Relaxed structures from a DFT study of the aqueous cleavage of the Si-O bond of Si(OH)3-OH by HF with acetic acid; 3 further explicit waters, its parts already together

They can include metastable forms and fragments. Learned potentials proposed many of the starting structures.

The reactants' complex (2 C, 1 F, 15 H, 9 O and 1 Si atoms, singlet), relaxed in B3LYP-D4 in a continuum of water:
28
pbc="F F F"
O -1.593 -1.497 0.705
Si -1.717 -0.118 1.571
O -2.934 -0.305 2.649
O -0.331 0.077 2.43
O -2.03 1.19 0.648
F -0.297 1.536 -1.261
C 0.522 -2.587 -3.472
C 0.311 -1.554 -2.405
O 0.38 -1.814 -1.198
O 0.028 -0.358 -2.863
O 0.67 2.65 2.491
O 1.653 1.812 0.172
O 1.917 -0.635 0.861
H -0.902 -1.558 0.009
H -0.11 0.35 -2.138
H -0.019 1.001 2.577
H -1.416 1.36 -0.116
H -3.832 -0.448 2.315
H 0.931 -3.508 -3.041
H 1.186 -2.196 -4.256
H -0.452 -2.804 -3.942
H 1.311 2.911 3.172
H 0.021 3.372 2.455
H 1.482 -1.099 0.115
H 0.826 1.742 -0.471
H 1.321 2.233 1.021
H 1.215 -0.584 1.547
H 1.86 0.832 0.427

The products' complex (2 C, 1 F, 15 H, 9 O and 1 Si atoms, singlet), relaxed in B3LYP-D4 in a continuum of water:
28
pbc="F F F"
O 0.081 -2.002 -2.011
Si 1.447 -1.88 -1.145
O 1.43 -2.575 0.314
O 1.852 -0.299 -1.082
O -0.184 -1.348 1.994
F 2.557 -2.702 -1.971
C -2.237 2.36 -1
C -1.241 1.267 -1.226
O 0.009 1.624 -0.991
O -1.547 0.129 -1.587
O 3.174 0.627 0.983
O -2.59 -1.423 0.614
O 0.679 1.323 1.905
H -0.548 -1.244 -1.918
H 0.832 -2.141 1.001
H 0.661 0.87 -1.116
H 0.074 -0.399 2.013
H -2.796 -2.33 0.341
H -2.154 2.715 0.039
H -1.997 3.211 -1.657
H -3.253 2.002 -1.199
H -1.062 -1.368 1.542
H 2.367 0.909 1.476
H 3.576 -0.069 1.526
H 2.433 0.018 -0.319
H -2.376 -0.955 -0.216
H 0.333 1.717 1.084
H 0.482 1.965 2.606

An intermediate (2 C, 1 F, 15 H, 9 O and 1 Si atoms, singlet), relaxed in B3LYP-D4 in a continuum of water:
28
pbc="F F F"
O -2.182 -0.541 -0.034
Si -0.801 -1.491 0.086
O 0.088 -0.081 -0.674
O 0.157 -1.344 1.45
O -0.264 -2.418 -1.196
F -1.692 -2.791 0.745
C -1.783 4.194 0.88
C -1.526 2.767 0.505
O -0.398 2.319 0.286
O -2.612 2.024 0.434
O 2.906 -1.013 1.509
O 2.609 -0.233 -1.101
O 2.181 -2.56 -2.489
H -2.983 -0.977 0.296
H -0.097 0.829 -0.291
H -0.062 -1.974 2.153
H 1.277 -2.529 -2.098
H -2.405 1.061 0.221
H -2.536 4.625 0.202
H -2.201 4.225 1.899
H -0.856 4.777 0.84
H -0.565 -3.338 -1.158
H 3.132 -0.293 2.118
H 1.924 -1.096 1.56
H 2.897 -0.506 -0.195
H 1.099 -0.142 -0.856
H 2.643 -1.054 -1.648
H 2.05 -2.441 -3.442

An intermediate (2 C, 1 F, 15 H, 9 O and 1 Si atoms, singlet), relaxed in B3LYP-D4 in a continuum of water:
28
pbc="F F F"
O -0.868 -2.029 0.558
Si -1.236 -0.468 1.062
O -1.788 0.629 -0.074
O -0.878 0.059 2.606
O 0.49 -0.047 0.612
F -2.817 -0.931 1.509
C 1.833 -2.519 -3.429
C 1.202 -2.028 -2.164
O 0.408 -2.904 -1.582
O 1.396 -0.899 -1.704
O 0.432 2.357 3.459
O -0.772 3.117 -0.715
O 1.334 2.359 0.873
H -1.606 -2.651 0.655
H -2.754 0.676 -0.138
H -1.617 -0.036 3.225
H 0.82 -0.375 -0.279
H 0.837 0.914 0.735
H 2.547 -1.783 -3.815
H 2.335 -3.481 -3.244
H 1.042 -2.7 -4.175
H -0.033 -2.532 -0.755
H -0.246 3.012 3.681
H -0.068 1.546 3.206
H -0.556 3.142 -1.659
H -1.157 2.222 -0.561
H 0.656 2.801 0.306
H 1.065 2.549 1.805

An intermediate (2 C, 1 F, 15 H, 9 O and 1 Si atoms, singlet), relaxed in B3LYP-D4 in a continuum of water:
28
pbc="F F F"
O -0.37 -1 2.391
Si -1.081 0.499 2.046
O -1.377 0.805 0.407
O -1.528 1.536 3.287
O 0.479 1.335 1.925
F -2.614 -0.275 2.11
C 2.984 0.878 -2.053
C 1.91 1.072 -1.025
O 2.333 1.096 0.214
O 0.714 1.204 -1.319
O -0.493 -0.674 -2.954
O -1.204 -2.926 0.622
O -2.12 -1.158 -1.012
H 0.597 -0.961 2.43
H -0.605 1.123 -0.118
H -2.403 1.343 3.653
H 1.557 1.2 0.899
H -0.916 -0.302 -3.744
H 3.56 -0.031 -1.818
H 2.551 0.805 -3.057
H 3.681 1.729 -2.008
H 0.83 1.665 2.763
H -0.007 0.075 -2.536
H -1.912 -0.326 -0.423
H -0.853 -2.305 1.312
H -0.433 -3.42 0.301
H -1.518 -1.041 -1.832
H -1.763 -1.945 -0.46
